Relaxed structures from a DFT study of W(NtBu)2(NMe2)2 adsorbed on bare Co(0001)

They can include metastable forms and reference structures, such as a clean host or a free molecule. Learned potentials proposed many of the starting structures, and made any amorphous part.

A slab (C12Co112H30N4W, net moment 200.1 μB), relaxed in r2SCAN+rVV10 with the first 56 atoms held:
159
Lattice="13.0347 0 0 -6.5174 11.2884 0 0 0 30" pbc="T T F"
Co 3.724 0.537 5
Co 10.242 0.537 5
Co -0.466 1.344 5
Co 6.052 1.344 5
Co 1.862 2.15 5
Co 8.38 2.15 5
Co 4.19 2.957 5
Co 10.707 2.957 5
Co 0 3.763 5
Co 6.517 3.763 5
Co 2.328 4.569 5
Co 8.845 4.569 5
Co -1.862 5.375 5
Co 4.655 5.375 5
Co 0.466 6.182 5
Co 6.983 6.182 5
Co -3.724 6.988 5
Co 2.793 6.988 5
Co -1.397 7.794 5
Co 5.121 7.794 5
Co 0.931 8.601 5
Co 7.448 8.601 5
Co -3.259 9.407 5
Co 3.259 9.407 5
Co -0.931 10.213 5
Co 5.586 10.213 5
Co -5.121 11.02 5
Co 1.397 11.02 5
Co 5.121 0.269 7.001
Co 11.638 0.269 7.001
Co 0.931 1.075 7.001
Co 7.448 1.075 7.001
Co 3.259 1.881 7.001
Co 9.776 1.881 7.001
Co -0.931 2.688 7.001
Co 5.586 2.688 7.001
Co 1.397 3.494 7.001
Co 7.914 3.494 7.001
Co 3.724 4.3 7.001
Co 10.242 4.3 7.001
Co -0.466 5.107 7.001
Co 6.052 5.107 7.001
Co 1.862 5.913 7.001
Co 8.38 5.913 7.001
Co -2.328 6.719 7.001
Co 4.19 6.719 7.001
Co 0 7.526 7.001
Co 6.517 7.526 7.001
Co -4.19 8.332 7.001
Co 2.328 8.332 7.001
Co -1.862 9.138 7.001
Co 4.655 9.138 7.001
Co 0.466 9.945 7.001
Co 6.983 9.945 7.001
Co -3.724 10.751 7.001
Co 2.793 10.751 7.001
Co -0.463 1.348 9.046
Co 6.05 1.334 9.042
Co 1.858 2.166 9.043
Co 4.198 2.959 9.04
Co 2.334 4.576 9.049
Co 8.851 4.573 9.042
Co -1.863 5.399 9.041
Co 0.466 6.193 9.047
Co 6.979 6.179 9.043
Co 2.803 6.993 9.049
Co 5.128 7.805 9.046
Co 5.606 10.219 9.044
Co 1.401 11.024 9.047
Co 3.704 0.517 9.076
Co 10.249 0.546 9.058
Co 8.385 2.152 9.059
Co 10.709 2.963 9.056
Co -0.003 3.773 9.054
Co 6.525 3.76 9.054
Co 4.66 5.38 9.053
Co -3.734 7.027 9.079
Co -1.386 7.835 9.098
Co 0.95 8.604 9.056
Co 7.49 8.601 9.089
Co 3.272 9.419 9.055
Co -0.936 10.187 9.09
Co -5.08 11.019 9.088
Co -3.235 9.409 9.287
Co 5.121 0.248 10.938
Co 3.265 1.921 10.934
Co 8.373 5.879 10.937
Co -2.323 6.745 10.94
Co 11.639 0.268 10.974
Co 0.901 1.12 10.952
Co 7.448 1.079 10.972
Co 9.778 1.885 10.989
Co -0.943 2.7 10.979
Co 5.599 2.685 10.964
Co 1.394 3.518 10.972
Co 7.921 3.485 10.98
Co 3.733 4.307 10.977
Co 10.249 4.303 10.964
Co -0.471 5.108 10.966
Co 6.046 5.089 10.975
Co 1.879 5.905 10.964
Co 4.182 6.716 10.975
Co 0.043 7.513 10.989
Co 6.476 7.501 10.951
Co 2.358 8.337 10.967
Co 4.664 9.15 10.972
Co 6.991 9.95 10.959
Co 0.502 9.954 10.973
Co 2.81 10.761 10.978
Co -4.262 8.28 11.266
Co -3.767 10.834 11.268
Co -1.779 9.121 11.479
H 0.699 7.627 12.943
H 0.831 10.133 13.247
N 2.768 0.146 13.251
H 1.253 1.625 13.291
H 6.542 7.012 13.279
N 8.527 7.754 13.261
H 4.82 0.685 13.388
H 3.682 2.046 13.45
H -2.847 6.438 13.43
H 8.6 5.646 13.456
N -1.646 9.055 13.479
H 6.681 8.756 13.581
H -5.839 11.26 13.58
W -3.437 9.45 13.668
C 1.498 0.665 13.776
C 3.848 1.006 13.768
C 9.162 6.532 13.789
C 7.151 7.79 13.773
H -0.496 6.664 13.864
C 0.204 7.499 13.922
C 0.488 9.963 14.277
C -0.484 8.789 14.355
H 1.006 7.239 14.617
H 0.02 10.884 14.631
H 1.58 0.835 14.856
H 3.867 0.977 14.867
H 9.164 6.549 14.887
H 7.15 7.593 14.852
H 1.375 9.764 14.882
N -3.872 9.557 15.385
C -0.926 8.607 15.806
H -1.613 7.764 15.895
H -1.427 9.5 16.174
H -6.132 10.834 16.162
H 6.623 9.096 16.301
H -0.05 8.412 16.426
C -4.362 9.695 16.734
C 7.156 9.942 16.733
H 2.614 0.527 16.896
H 8.501 7.552 17.039
H -2.585 10.757 17.419
C -3.668 10.885 17.414
C -4.069 8.412 17.525
H -2.998 8.233 17.599
H 6.806 10.079 17.758
H -4.008 10.973 18.448
H -4.477 8.498 18.535

A slab (C12Co112H30N4W, net moment 199.8 μB), relaxed in r2SCAN+rVV10 with the first 56 atoms held:
159
Lattice="13.0347 0 0 -6.5174 11.2884 0 0 0 30" pbc="T T F"
Co 3.724 0.537 5
Co 10.242 0.537 5
Co -0.466 1.344 5
Co 6.052 1.344 5
Co 1.862 2.15 5
Co 8.38 2.15 5
Co 4.19 2.957 5
Co 10.707 2.957 5
Co 0 3.763 5
Co 6.517 3.763 5
Co 2.328 4.569 5
Co 8.845 4.569 5
Co -1.862 5.375 5
Co 4.655 5.375 5
Co 0.466 6.182 5
Co 6.983 6.182 5
Co -3.724 6.988 5
Co 2.793 6.988 5
Co -1.397 7.794 5
Co 5.121 7.794 5
Co 0.931 8.601 5
Co 7.448 8.601 5
Co -3.259 9.407 5
Co 3.259 9.407 5
Co -0.931 10.213 5
Co 5.586 10.213 5
Co -5.121 11.02 5
Co 1.397 11.02 5
Co 5.121 0.269 7.001
Co 11.638 0.269 7.001
Co 0.931 1.075 7.001
Co 7.448 1.075 7.001
Co 3.259 1.881 7.001
Co 9.776 1.881 7.001
Co -0.931 2.688 7.001
Co 5.586 2.688 7.001
Co 1.397 3.494 7.001
Co 7.914 3.494 7.001
Co 3.724 4.3 7.001
Co 10.242 4.3 7.001
Co -0.466 5.107 7.001
Co 6.052 5.107 7.001
Co 1.862 5.913 7.001
Co 8.38 5.913 7.001
Co -2.328 6.719 7.001
Co 4.19 6.719 7.001
Co 0 7.526 7.001
Co 6.517 7.526 7.001
Co -4.19 8.332 7.001
Co 2.328 8.332 7.001
Co -1.862 9.138 7.001
Co 4.655 9.138 7.001
Co 0.466 9.945 7.001
Co 6.983 9.945 7.001
Co -3.724 10.751 7.001
Co 2.793 10.751 7.001
Co 10.257 0.543 9.046
Co 3.746 0.556 8.981
Co 4.2 2.971 9.047
Co 2.329 4.572 9.049
Co 8.854 4.576 9.046
Co -1.864 5.398 9.044
Co 4.663 5.383 9.05
Co 6.989 6.188 9.045
Co 2.795 6.996 9.048
Co 0.932 8.612 9.048
Co -0.436 1.352 9.084
Co 6.067 1.352 9.06
Co 1.851 2.129 9.095
Co 8.39 2.155 9.065
Co 10.716 2.96 9.05
Co 0.008 3.775 9.051
Co 6.53 3.769 9.055
Co 0.465 6.199 9.051
Co -3.736 7.022 9.091
Co -1.396 7.828 9.088
Co 5.13 7.803 9.056
Co 7.477 8.624 9.141
Co -3.245 9.379 9.112
Co 3.267 9.418 9.053
Co -0.946 10.212 9.072
Co 5.606 10.201 9.09
Co -5.165 11.015 9.082
Co 1.397 11.03 9.051
Co 3.309 1.895 10.947
Co -3.703 10.852 10.862
Co 5.141 0.276 10.968
Co 11.647 0.278 10.955
Co 7.453 1.078 10.992
Co 9.784 1.879 10.982
Co -0.927 2.698 10.969
Co 5.608 2.705 10.978
Co 1.409 3.515 10.976
Co 7.924 3.493 10.985
Co 3.736 4.314 10.967
Co 10.242 4.289 10.957
Co -0.458 5.114 10.956
Co 6.051 5.099 10.972
Co 1.863 5.925 10.968
Co 8.367 5.905 10.96
Co -2.326 6.701 10.965
Co 4.168 6.708 10.961
Co 6.513 7.502 10.971
Co -0.008 7.551 10.979
Co 2.305 8.342 10.962
Co 4.621 9.119 10.989
Co 0.451 9.96 10.969
Co 2.786 10.765 10.965
Co 0.96 1.081 11.205
Co -1.906 9.171 11.249
Co 6.925 9.905 11.213
Co -4.134 8.315 11.317
H -2.167 6.123 12.917
H 4.526 8.566 12.972
N -2.944 8.873 12.956
N 7.162 9.629 13.147
W -4.192 10.476 13.079
N 1.162 1.166 13.239
H 1.426 3.279 13.179
H 6.414 7.022 13.237
H -0.352 7.636 13.196
H 2.94 2.334 13.322
H -1.193 11.117 13.444
H -0.663 2.21 13.533
H 12.244 0.444 13.576
C 1.889 2.375 13.625
H 9.281 6.357 13.689
H 4.517 10.197 13.71
C -2.684 6.531 13.807
C -0.16 1.284 13.854
C 4.813 9.16 13.861
C -2.343 8.001 14.024
C -0.813 8.112 14.072
H -0.476 9.146 14.107
C 6.603 7.494 14.213
C 6.3 8.992 14.164
N 3.485 0.047 14.449
C 4.914 0.258 14.361
H 5.146 1.334 14.354
H 7.641 7.306 14.478
H -2.316 5.925 14.641
H 1.849 2.539 14.71
H 4.215 8.748 14.679
H 5.956 6.998 14.941
H -0.08 1.331 14.952
H -0.432 7.587 14.952
H -1.078 11.1 15.219
C -2.86 8.384 15.417
H -3.947 8.365 15.451
C 6.564 9.6 15.55
H 6.221 10.632 15.597
C 2.987 0.502 15.729
H -2.516 9.372 15.707
H 1.897 0.5 15.754
H -5.411 9.576 15.802
H 3.34 1.516 15.953
H -2.49 7.664 16.151
H 6.025 9.03 16.309
H -3.175 11.141 16.544

The free adsorbate (C12H30N4W), relaxed in r2SCAN+rVV10:
47
C12H30N4W
W -0.392 0.052 -0.655
C 3.254 -1.718 -1.033
C 2.67 -0.596 -0.165
C 3.504 0.68 -0.33
C 2.66 -1.027 1.304
N 1.332 -0.329 -0.61
H 3.251 -1.423 -2.084
H 2.656 -2.625 -0.928
H 4.281 -1.94 -0.736
H 3.076 1.488 0.266
H 4.533 0.511 -0.004
H 3.517 0.993 -1.375
H 2.046 -1.919 1.429
H 2.243 -0.232 1.925
H 3.673 -1.246 1.651
C -0.614 1.527 2.881
C -1.448 0.375 2.31
C -1.065 -0.941 2.995
C -2.94 0.658 2.527
N -1.204 0.269 0.899
H 0.449 1.335 2.723
H -0.871 2.463 2.381
H -0.794 1.642 3.952
H -1.641 -1.766 2.573
H -0.005 -1.149 2.843
H -1.262 -0.889 4.068
H -3.225 1.589 2.034
H -3.165 0.745 3.592
H -3.543 -0.151 2.11
C -1.643 2.704 -1.426
N -0.573 1.746 -1.633
C 0.351 2.19 -2.659
H -2.24 2.832 -2.339
H -2.302 2.374 -0.626
H -1.235 3.689 -1.159
H -0.156 2.299 -3.628
H 1.165 1.477 -2.776
H 0.78 3.168 -2.4
C -2.666 -1.818 -1.36
N -1.284 -1.436 -1.576
C -0.641 -2.282 -2.563
H -2.734 -2.869 -1.044
H -3.255 -1.712 -2.281
H -3.119 -1.196 -0.589
H 0.406 -2.009 -2.679
H -1.134 -2.194 -3.541
H -0.694 -3.338 -2.263

A slab (C12Co112H30N4W, net moment 185.6 μB), relaxed in rev-vdW-DF2 with the first 56 atoms held:
159
Lattice="13.0856 0 0 -6.5428 11.3324 0 0 0 30.117" pbc="T T F"
Co 3.738 0.539 5.019
Co 10.282 0.539 5.019
Co -0.468 1.349 5.019
Co 6.076 1.349 5.019
Co 1.869 2.158 5.019
Co 8.413 2.158 5.019
Co 4.206 2.969 5.019
Co 10.749 2.969 5.019
Co 0 3.778 5.019
Co 6.542 3.778 5.019
Co 2.337 4.587 5.019
Co 8.879 4.587 5.019
Co -1.869 5.396 5.019
Co 4.673 5.396 5.019
Co 0.468 6.206 5.019
Co 7.01 6.206 5.019
Co -3.739 7.015 5.019
Co 2.804 7.015 5.019
Co -1.402 7.824 5.019
Co 5.141 7.824 5.019
Co 0.935 8.634 5.019
Co 7.477 8.634 5.019
Co -3.272 9.444 5.019
Co 3.272 9.444 5.019
Co -0.935 10.253 5.019
Co 5.608 10.253 5.019
Co -5.141 11.063 5.019
Co 1.402 11.063 5.019
Co 5.141 0.27 7.028
Co 11.683 0.27 7.028
Co 0.935 1.079 7.028
Co 7.477 1.079 7.028
Co 3.272 1.888 7.028
Co 9.814 1.888 7.028
Co -0.935 2.698 7.028
Co 5.608 2.698 7.028
Co 1.402 3.508 7.028
Co 7.945 3.508 7.028
Co 3.738 4.317 7.028
Co 10.282 4.317 7.028
Co -0.468 5.127 7.028
Co 6.076 5.127 7.028
Co 1.869 5.936 7.028
Co 8.413 5.936 7.028
Co -2.337 6.745 7.028
Co 4.206 6.745 7.028
Co 0 7.555 7.028
Co 6.542 7.555 7.028
Co -4.206 8.364 7.028
Co 2.337 8.364 7.028
Co -1.869 9.174 7.028
Co 4.673 9.174 7.028
Co 0.468 9.984 7.028
Co 7.01 9.984 7.028
Co -3.739 10.793 7.028
Co 2.804 10.793 7.028
Co 3.728 0.512 9.085
Co 10.286 0.54 9.07
Co -0.465 1.347 9.06
Co 6.079 1.34 9.055
Co 1.87 2.164 9.052
Co 8.418 2.157 9.069
Co 4.215 2.969 9.053
Co 10.754 2.967 9.068
Co 0 3.779 9.065
Co 6.551 3.772 9.065
Co 2.341 4.589 9.063
Co 8.887 4.585 9.054
Co -1.866 5.405 9.054
Co 4.678 5.396 9.064
Co 0.465 6.21 9.06
Co 7.01 6.203 9.052
Co -3.738 7.047 9.086
Co 2.81 7.016 9.061
Co 5.145 7.831 9.057
Co -1.405 7.862 9.114
Co 0.94 8.635 9.068
Co 7.513 8.635 9.1
Co 3.279 9.449 9.065
Co -0.953 10.223 9.108
Co 5.621 10.254 9.061
Co -5.106 11.052 9.1
Co 1.402 11.062 9.062
Co -3.264 9.443 9.275
Co 5.158 0.269 10.974
Co 11.681 0.269 11.005
Co 0.902 1.122 10.977
Co 7.484 1.084 11.002
Co 3.282 1.934 10.957
Co 9.819 1.889 11.019
Co -0.946 2.708 11.01
Co 5.622 2.701 10.994
Co 1.402 3.527 10.999
Co 7.951 3.495 11.011
Co 3.748 4.327 11.009
Co 10.289 4.311 10.995
Co -0.467 5.119 10.998
Co 6.072 5.11 11
Co 1.885 5.925 10.998
Co 8.406 5.893 10.958
Co -2.321 6.741 10.976
Co 4.195 6.741 11.006
Co 0.039 7.537 11.01
Co 6.496 7.53 10.976
Co 2.364 8.367 10.992
Co 4.675 9.184 11.003
Co 0.505 9.994 11.003
Co 7.005 9.988 10.997
Co 2.817 10.802 11.009
Co -4.277 8.284 11.255
Co -3.772 10.893 11.255
Co -1.789 9.159 11.378
H 0.651 7.61 12.962
N 2.762 0.16 13.221
N 8.566 7.737 13.226
H 0.838 10.151 13.193
H 1.236 1.648 13.254
H 6.589 6.941 13.261
H 4.825 0.695 13.381
H 3.683 2.072 13.437
H 8.687 5.618 13.442
H -2.817 6.455 13.397
N -1.674 9.104 13.438
H -5.882 11.31 13.548
H 6.691 8.704 13.551
W -3.475 9.481 13.606
C 1.485 0.679 13.742
C 7.187 7.743 13.747
C 3.842 1.02 13.753
C 9.234 6.529 13.762
H -0.548 6.699 13.95
C 0.161 7.539 13.961
C 0.473 10.018 14.231
C -0.519 8.856 14.336
H 0.012 10.966 14.549
H 0.975 7.307 14.665
H 1.565 0.856 14.83
H 7.196 7.551 14.835
H 3.844 0.986 14.86
H 9.241 6.56 14.869
H 1.358 9.826 14.858
N -3.943 9.581 15.329
C -0.971 8.735 15.796
H -1.673 7.898 15.917
H -1.465 9.655 16.131
H -6.223 10.887 16.088
H 6.558 9.136 16.165
H -0.093 8.552 16.433
C 7.095 9.967 16.64
C -4.47 9.703 16.672
H 2.565 0.492 16.878
H 8.398 7.545 16.95
H -2.694 10.727 17.449
C -3.781 10.875 17.397
H -3.138 8.198 17.546
C -4.213 8.399 17.454
H 6.717 10.077 17.667
H -4.166 10.96 18.425
H -4.638 8.48 18.466

A slab (C12Co112H30N4W, net moment 188.4 μB), relaxed in vdW-DF2 with the first 56 atoms held:
159
Lattice="13.4975 0 0 -6.7487 11.6892 0 0 0 31.065" pbc="T T F"
Co 3.856 0.556 5.177
Co 10.606 0.556 5.177
Co -0.483 1.392 5.177
Co 6.267 1.392 5.177
Co 1.928 2.226 5.177
Co 8.678 2.226 5.177
Co 4.339 3.062 5.177
Co 11.087 3.062 5.177
Co 0 3.897 5.177
Co 6.748 3.897 5.177
Co 2.411 4.731 5.177
Co 9.159 4.731 5.177
Co -1.928 5.566 5.177
Co 4.82 5.566 5.177
Co 0.482 6.402 5.177
Co 7.231 6.402 5.177
Co -3.856 7.236 5.177
Co 2.892 7.236 5.177
Co -1.447 8.071 5.177
Co 5.303 8.071 5.177
Co 0.964 8.906 5.177
Co 7.712 8.906 5.177
Co -3.375 9.741 5.177
Co 3.375 9.741 5.177
Co -0.964 10.576 5.177
Co 5.784 10.576 5.177
Co -5.303 11.411 5.177
Co 1.447 11.411 5.177
Co 5.303 0.279 7.249
Co 12.051 0.279 7.249
Co 0.964 1.113 7.249
Co 7.712 1.113 7.249
Co 3.375 1.948 7.249
Co 10.123 1.948 7.249
Co -0.964 2.783 7.249
Co 5.784 2.783 7.249
Co 1.447 3.618 7.249
Co 8.195 3.618 7.249
Co 3.856 4.453 7.249
Co 10.606 4.453 7.249
Co -0.483 5.288 7.249
Co 6.267 5.288 7.249
Co 1.928 6.123 7.249
Co 8.677 6.123 7.249
Co -2.411 6.957 7.249
Co 4.339 6.957 7.249
Co 0 7.793 7.249
Co 6.748 7.793 7.249
Co -4.339 8.628 7.249
Co 2.411 8.628 7.249
Co -1.928 9.462 7.249
Co 4.82 9.462 7.249
Co 0.483 10.298 7.249
Co 7.231 10.298 7.249
Co -3.856 11.133 7.249
Co 2.892 11.133 7.249
Co -0.477 1.388 9.347
Co 6.273 1.391 9.342
Co 1.932 2.237 9.336
Co 4.352 3.067 9.338
Co 9.172 4.727 9.337
Co -1.924 5.569 9.342
Co 7.233 6.397 9.335
Co 5.31 8.079 9.346
Co 5.809 10.574 9.349
Co 3.841 0.525 9.394
Co 10.616 0.553 9.365
Co 8.688 2.223 9.359
Co 11.098 3.056 9.359
Co 0.003 3.9 9.356
Co 6.761 3.894 9.355
Co 2.417 4.74 9.357
Co 4.827 5.569 9.355
Co 0.486 6.406 9.357
Co 2.901 7.24 9.359
Co -3.857 7.278 9.394
Co -1.448 8.091 9.362
Co 0.976 8.908 9.357
Co 7.76 8.9 9.403
Co 3.387 9.745 9.363
Co -0.972 10.565 9.362
Co -5.255 11.406 9.404
Co 1.453 11.409 9.359
Co -3.402 9.75 9.516
Co 5.332 0.284 11.321
Co 0.951 1.148 11.317
Co 3.386 1.996 11.3
Co 5.798 2.789 11.34
Co 1.451 3.637 11.345
Co 10.615 4.445 11.339
Co 6.268 5.278 11.343
Co 8.674 6.082 11.299
Co -2.383 6.948 11.322
Co 0.013 7.793 11.343
Co 6.724 7.773 11.315
Co 0.495 10.301 11.343
Co 7.263 10.295 11.348
Co 12.067 0.27 11.354
Co 7.725 1.117 11.353
Co 10.135 1.943 11.364
Co -0.964 2.788 11.356
Co 8.206 3.605 11.354
Co 3.865 4.47 11.354
Co -0.475 5.285 11.353
Co 1.934 6.128 11.36
Co 4.335 6.962 11.355
Co 2.425 8.633 11.356
Co -1.936 9.467 11.435
Co 4.837 9.472 11.353
Co 2.904 11.136 11.363
Co -4.36 8.545 11.769
Co -3.846 11.223 11.77
N 2.951 0.114 13.884
H 1.501 1.688 13.863
H 7.035 7.062 13.861
N -4.533 7.986 13.882
H 5.025 0.639 13.989
H 3.913 2.024 13.983
H 9.148 5.855 13.98
H -2.803 6.728 13.986
H 0.143 7.716 13.995
H 0.655 10.274 13.977
H 0.821 0.076 14.146
H 7.001 8.811 14.143
C 1.668 0.727 14.363
C 4.066 1.004 14.353
C -3.828 6.745 14.35
C 7.545 7.893 14.361
W -3.585 9.783 14.492
N -1.828 9.444 14.646
C 0.442 10.291 15.049
C -0.054 7.798 15.067
H -0.771 7.021 15.343
H 0.076 11.287 15.309
H 1.715 0.9 15.444
H -3.818 6.706 15.448
H 7.525 7.716 15.442
C -0.6 9.205 15.421
H 4.089 1.036 15.451
H 0.884 7.612 15.598
H 1.38 10.114 15.583
N -4.356 9.93 16.101
H 6.555 9.53 16.837
H 6.892 11.267 16.844
C -0.898 9.276 16.939
H -1.633 8.521 17.223
H -1.287 10.259 17.209
C 7.075 10.328 17.369
H 0.019 9.098 17.507
C -4.897 10.031 17.451
H 2.419 0.444 17.691
H 8.335 7.868 17.679
C -4.67 8.69 18.202
C -4.184 11.184 18.21
H -3.605 8.465 18.275
H -3.114 10.992 18.285
H 6.652 10.407 18.374
H 8.415 8.75 19.213
H -4.592 11.278 19.22
